Relaxed structures from a DFT study of interstitial F in amorphous InGaZnO4 (cooled at 3 K/ps)

They can include metastable forms and reference structures, such as a clean host or a free molecule. Learned potentials proposed many of the starting structures, and made any amorphous part.

A periodic cell (FGa24In24O96Zn24, charge -1), relaxed in r2SCAN:
169
Lattice="12.8775 0 0 0 12.8775 0 0 0 12.8775" pbc="T T T"
O 5.474 1.549 0.326
O 5.295 4.468 0.417
O 10.711 10.718 0.513
O 9.977 1.133 0.637
O 11.172 7.259 0.647
O 8.407 8.998 0.641
O 1.294 10.131 0.71
Zn 11.734 0.621 0.928
Zn 9.229 12.146 0.932
In 3.275 4.779 1.003
O 5.897 8.51 1.059
In 3.405 11.173 1.056
Zn 10.309 8.92 1.201
O 9.726 4.528 1.268
Ga 7.671 7.331 1.263
Zn 12.464 10.736 1.349
O 5.516 11.634 1.397
O 0.608 1.327 1.483
In 2.193 8.227 1.451
Ga 6.033 0.54 1.743
In 8.787 2.562 1.749
O 3.556 6.691 1.748
In 7.009 10.242 1.78
O 1.428 4.257 1.869
Ga 10.532 6.049 1.865
O 7.783 0.704 2.205
Zn 6.061 4.718 2.212
O 9.252 7.321 2.498
O 8.741 11.099 2.55
O 6.7 6.49 2.62
O 0.72 7.508 2.636
O 3.584 9.406 2.614
O 11.845 12.286 2.597
Ga 0.92 2.704 2.675
O 2.544 11.993 2.731
O 7.136 3.329 2.799
O 11.597 9.475 2.803
In 4.997 7.773 2.892
Zn 0.837 12.726 2.946
Zn 0.619 5.621 2.981
O 4.228 4.266 3.075
O 11.571 5.487 3.248
O 5.136 1.054 3.274
Ga 4.179 2.532 3.615
O 2.373 2.106 3.721
O 9.798 2.676 3.73
In 10.513 10.978 3.733
Ga 12.845 8.621 3.829
O 6.679 9.068 3.755
O 12.427 2.737 3.919
Zn 8.11 12.675 3.854
Zn 11.116 1.219 4.182
Ga 10.848 4.177 4.325
In 8.461 7.906 4.285
In 2.967 10.71 4.262
Zn 3.488 5.354 4.588
O 1.609 5.6 4.645
O 6.53 11.762 4.559
In 7.86 3.354 4.685
O 1.135 9.832 4.655
O 9.843 12.689 4.732
O 4.652 6.991 4.849
O 0.71 0.131 4.869
O 9.195 4.945 4.956
O 9.453 9.61 5
Ga 6.181 10.121 5.228
Ga 2.248 1.108 5.309
In 5.605 0.513 5.408
O 4.43 2.268 5.494
O 12.503 7.886 5.507
O 3.465 12.565 5.489
O 7.589 1.462 5.561
O 6.294 4.549 5.652
O 4.353 9.942 5.669
Ga 1.009 6.707 5.906
Zn 12.8 2.749 5.977
O 11.743 4.326 5.97
Ga 5.987 6.344 6
O 7.699 7.145 6.034
O 11.797 10.699 6.189
O 11.323 1.36 6.325
O 3.668 4.838 6.513
Ga 0.508 9.47 6.457
Ga 4.997 3.603 6.623
Zn 3.922 8.22 6.576
Ga 10.017 10.287 6.623
In 9.285 0.927 6.74
O 1.494 2.011 6.719
Zn 8.749 5.449 6.706
In 12.613 12.611 6.657
O 2.029 8.036 6.778
O 6.926 9.894 6.901
O 1.448 11.061 7.216
In 3.478 11.743 7.44
O 5.647 12.653 7.439
O 0.663 5.813 7.513
O 5.357 7.253 7.495
O 9.458 11.847 7.501
Ga 11.798 5.117 7.611
Zn 7.779 8.337 7.704
Zn 2.421 4.826 7.94
O 10.222 6.03 7.894
O 9.616 9.047 7.887
O 8.955 2.607 8.06
O 5.653 2.909 8.152
O 7.512 5.17 8.201
Ga 6.247 11.022 8.193
O 12.854 8.961 8.289
O 0.157 0.251 8.717
O 3.262 0.48 8.726
Zn 1.694 1.596 8.715
Zn 1.129 7.443 8.748
O 4.54 10.454 8.716
O 11.873 3.792 8.896
Ga 7.203 3.544 9.144
In 0.566 10.981 9.135
In 5.27 1.083 9.193
Ga 10.165 3.214 9.274
O 2.027 3.456 9.274
In 5.666 6.325 9.343
O 3.692 5.47 9.431
Ga 9.074 6.182 9.392
In 11.027 8.872 9.427
Ga 9.328 11.432 9.371
O 7.452 11.508 9.429
O 7.641 7.448 9.492
O 11.442 11.028 9.549
F 2.608 8.215 9.791
O 9.838 0.125 10.153
O 7.06 1.944 10.2
O 9.097 4.512 10.181
O 0.698 6.206 10.241
In 11.825 0.769 10.441
Ga 3.501 3.882 10.424
O 6.154 4.559 10.497
O 10.223 7.242 10.523
Zn 3.828 10.884 10.506
O 9.499 9.992 10.637
O 1.879 10.784 10.639
In 0.406 4.063 10.654
O 5.066 12.447 10.836
O 4.312 2.301 10.856
O 10.491 2.439 10.928
O 0.594 1.988 11.035
Zn 2.728 6.578 11.035
O 4.849 7.074 11.349
O 12.441 9.059 11.252
O 6.472 9.537 11.311
Zn 6.765 11.44 11.283
In 8.296 8.46 11.361
In 8.658 1.205 11.505
Zn 11.237 10.807 11.57
In 12.245 6.939 11.763
Ga 1.372 9.438 11.785
O 2.582 4.639 11.874
Ga 4.323 0.814 12.007
Zn 6.205 3.029 12.026
O 11.86 4.868 11.963
In 9.883 4.199 12.122
Zn 6.127 5.739 12.118
O 12.408 12.528 12.147
Ga 5.154 8.677 12.215
O 3.72 9.83 12.288
Zn 1.204 0.801 12.442
O 1.653 7.669 12.373
O 7.886 12.384 12.444
O 7.814 6.586 12.461
O 8.12 2.973 12.595
O 2.897 0.006 12.744

A periodic cell (FGa24In24O96Zn24, charge -1), relaxed in HSE06:
169
Lattice="12.8775 0 0 0 12.8775 0 0 0 12.8775" pbc="T T T"
O 5.471 1.54 0.328
O 5.286 4.468 0.415
O 10.697 10.717 0.507
O 9.982 1.138 0.646
O 11.15 7.241 0.644
O 8.398 8.998 0.652
O 1.287 10.13 0.713
Zn 11.738 0.61 0.932
Zn 9.208 12.16 0.921
In 3.276 4.787 1.012
O 5.89 8.526 1.063
In 3.413 11.18 1.055
O 9.719 4.519 1.245
Zn 10.303 8.912 1.189
Ga 7.658 7.34 1.267
Zn 12.45 10.728 1.341
In 2.194 8.228 1.445
O 5.517 11.636 1.422
O 0.612 1.338 1.497
Ga 6.032 0.542 1.748
In 8.792 2.557 1.746
O 3.546 6.691 1.753
In 7 10.241 1.775
O 1.444 4.261 1.89
Ga 10.506 6.037 1.865
O 7.778 0.715 2.208
Zn 6.054 4.706 2.215
O 9.228 7.304 2.516
O 8.72 11.108 2.539
O 6.668 6.493 2.589
O 0.72 7.532 2.633
O 3.577 9.393 2.608
O 11.861 12.27 2.583
Ga 0.93 2.711 2.686
O 2.546 11.967 2.731
O 7.166 3.346 2.8
O 11.584 9.474 2.807
In 4.99 7.771 2.885
Zn 0.613 5.642 2.984
Zn 0.849 12.733 2.95
O 4.225 4.251 3.08
O 11.562 5.468 3.229
O 5.145 1.062 3.28
Ga 4.177 2.525 3.632
O 2.375 2.094 3.735
O 9.813 2.669 3.714
In 10.494 10.99 3.687
Ga 12.846 8.64 3.829
O 6.689 9.079 3.751
O 12.438 2.737 3.925
Zn 8.105 12.685 3.859
Zn 11.116 1.219 4.191
Ga 10.86 4.165 4.326
In 8.475 7.968 4.285
In 2.966 10.691 4.257
Zn 3.49 5.359 4.595
O 1.615 5.634 4.643
O 6.535 11.772 4.587
In 7.871 3.343 4.68
O 1.128 9.852 4.657
O 9.851 12.674 4.721
O 4.673 6.984 4.839
O 0.699 0.126 4.873
O 9.211 4.894 4.976
O 9.482 9.639 4.997
Ga 6.171 10.126 5.223
Ga 2.238 1.087 5.309
In 5.609 0.516 5.415
O 4.458 2.268 5.499
O 12.51 7.901 5.501
O 3.462 12.558 5.5
O 7.607 1.461 5.555
O 4.354 9.922 5.633
O 6.316 4.551 5.664
Ga 1.012 6.727 5.909
Zn 12.794 2.736 5.973
O 11.763 4.331 5.969
Ga 6.01 6.348 5.984
O 7.718 7.155 6.008
O 11.822 10.711 6.245
O 11.322 1.343 6.321
O 3.665 4.811 6.51
Ga 0.52 9.475 6.464
Ga 5.016 3.609 6.623
Zn 3.931 8.217 6.583
Ga 10.04 10.315 6.623
In 9.291 0.927 6.735
O 1.479 1.975 6.721
Zn 8.776 5.469 6.698
In 12.625 12.617 6.668
O 2.029 8.06 6.752
O 6.898 9.893 6.902
O 1.453 11.073 7.239
O 5.641 12.677 7.444
O 0.673 5.828 7.516
O 5.363 7.22 7.491
In 3.462 11.781 7.457
O 9.465 11.865 7.509
Ga 11.809 5.124 7.606
Zn 7.786 8.348 7.698
O 10.24 6.037 7.897
O 9.617 9.068 7.87
Zn 2.437 4.829 7.954
O 8.978 2.57 8.067
O 5.667 2.919 8.154
O 7.563 5.163 8.207
Ga 6.235 11.041 8.181
O 12.85 8.952 8.297
O 0.14 0.24 8.736
O 3.268 0.51 8.732
Zn 1.681 1.598 8.719
O 4.527 10.488 8.701
Zn 1.113 7.439 8.764
O 11.872 3.802 8.891
In 0.545 10.969 9.131
In 5.269 1.105 9.193
Ga 7.206 3.554 9.153
Ga 10.172 3.214 9.265
O 2.005 3.463 9.289
O 3.712 5.436 9.445
Ga 9.062 6.164 9.381
In 5.659 6.33 9.352
In 11.01 8.866 9.409
Ga 9.322 11.425 9.37
O 7.451 11.508 9.411
O 7.641 7.444 9.483
O 11.435 10.997 9.547
F 2.683 8.121 9.694
O 9.862 0.06 10.238
O 7.064 1.948 10.194
O 9.122 4.505 10.187
O 0.671 6.207 10.267
Ga 3.468 3.874 10.445
In 11.83 0.766 10.465
O 6.197 4.585 10.495
O 10.221 7.237 10.5
Zn 3.817 10.882 10.507
In 0.384 4.067 10.648
O 9.481 9.967 10.618
O 1.865 10.712 10.611
O 5.059 12.463 10.818
O 4.318 2.315 10.865
O 10.484 2.414 10.906
Zn 2.73 6.582 11.043
O 0.577 2.004 11.052
O 4.863 7.091 11.345
O 12.404 9.035 11.271
O 6.483 9.542 11.317
Zn 6.758 11.449 11.262
In 8.279 8.454 11.355
In 8.647 1.195 11.496
Zn 11.191 10.807 11.558
In 12.169 6.921 11.735
Ga 1.309 9.441 11.807
O 2.584 4.65 11.893
Ga 4.329 0.815 12.002
Zn 6.205 3.03 12.032
O 11.84 4.852 11.951
In 9.887 4.154 12.117
Zn 6.118 5.746 12.121
Ga 5.161 8.691 12.216
O 12.421 12.528 12.154
O 3.761 9.874 12.295
O 1.694 7.703 12.363
O 7.863 12.396 12.439
Zn 1.206 0.818 12.46
O 7.797 6.615 12.462
O 8.127 2.95 12.59
O 2.903 0.008 12.737
